Relaxed crystal structures

P4N4F8 (P21/c), relaxed in r2SCAN+rVV10:
{"group": "P2_1/c", "cell": {"a": 4.677, "b": 13.396, "c": 7.214, "beta": 108.86}, "sites": [["P", "4e", 0.0609, 0.1206, 0.189], ["P", "4e", 0.3528, 0.5713, 0.7109], ["N", "4e", 0.2155, 0.6101, 0.4987], ["N", "4e", 0.2816, 0.0333, 0.277], ["F", "4e", 0.0588, 0.6585, 0.1493], ["F", "4e", 0.2507, 0.2118, 0.1706], ["F", "4e", 0.3094, 0.6498, 0.855], ["F", "4e", 0.3009, 0.0781, 0.7392]]}

NaLi2BP2O8 (P-1), relaxed in r2SCAN+rVV10:
{"group": "P-1", "cell": {"a": 5.4, "b": 7.34, "c": 7.913, "alpha": 76.98, "beta": 71.08, "gamma": 87.54}, "sites": [["Na", "2i", 0.2429, 0.1181, 0.2475], ["Li", "2i", 0.1916, 0.4994, 0.3563], ["Li", "2i", 0.3545, 0.4665, 0.9041], ["B", "2i", 0.25, 0.0496, 0.7333], ["P", "2i", 0.1255, 0.7737, 0.045], ["P", "2i", 0.3543, 0.7494, 0.5542], ["O", "2i", 0.0046, 0.8618, 0.217], ["O", "2i", 0.0831, 0.2858, 0.0203], ["O", "2i", 0.1404, 0.6237, 0.5568], ["O", "2i", 0.2285, 0.9378, 0.6034], ["O", "2i", 0.3034, 0.6214, 0.0951], ["O", "2i", 0.3062, 0.9345, 0.8931], ["O", "2i", 0.466, 0.1882, 0.6502], ["O", "2i", 0.4873, 0.3351, 0.3225]]}

NaAl(PO4)F (C2/c), relaxed in r2SCAN+rVV10:
{"group": "C2/c", "cell": {"a": 6.38, "b": 8.214, "c": 6.844, "beta": 115.33}, "sites": [["Na", "4e", 0, 0.3325, 0.25], ["Al", "4a", 0, 0, 0], ["P", "4e", 0, 0.6829, 0.25], ["O", "8f", 0.0969, 0.2094, 0.6223], ["O", "8f", 0.1912, 0.4299, 0.9049], ["F", "4e", 0, 0.0707, 0.25]]}

Ca2P2S6 (P21/c), relaxed in r2SCAN+rVV10:
{"group": "P2_1/c", "cell": {"a": 6.518, "b": 7.27, "c": 11.049, "beta": 124.05}, "sites": [["Ca", "4e", 0.2124, 0.1186, 0.2525], ["P", "4e", 0.1356, 0.6093, 0.0662], ["S", "4e", 0.0831, 0.1921, 0.934], ["S", "4e", 0.2779, 0.6943, 0.9531], ["S", "4e", 0.3841, 0.0066, 0.7613]]}

SiP (C2/m), relaxed in r2SCAN+rVV10:
{"group": "C2/m", "cell": {"a": 15.845, "b": 3.523, "c": 9.346, "beta": 107.67}, "sites": [["Si", "4i", 0.6323, 0, 0.9182], ["Si", "4i", 0.7403, 0, 0.7941], ["Si", "4i", 0.0686, 0, 0.5941], ["P", "4i", 0.0427, 0, 0.8226], ["P", "4i", 0.6658, 0, 0.1711], ["P", "4i", 0.6499, 0, 0.5542]]}
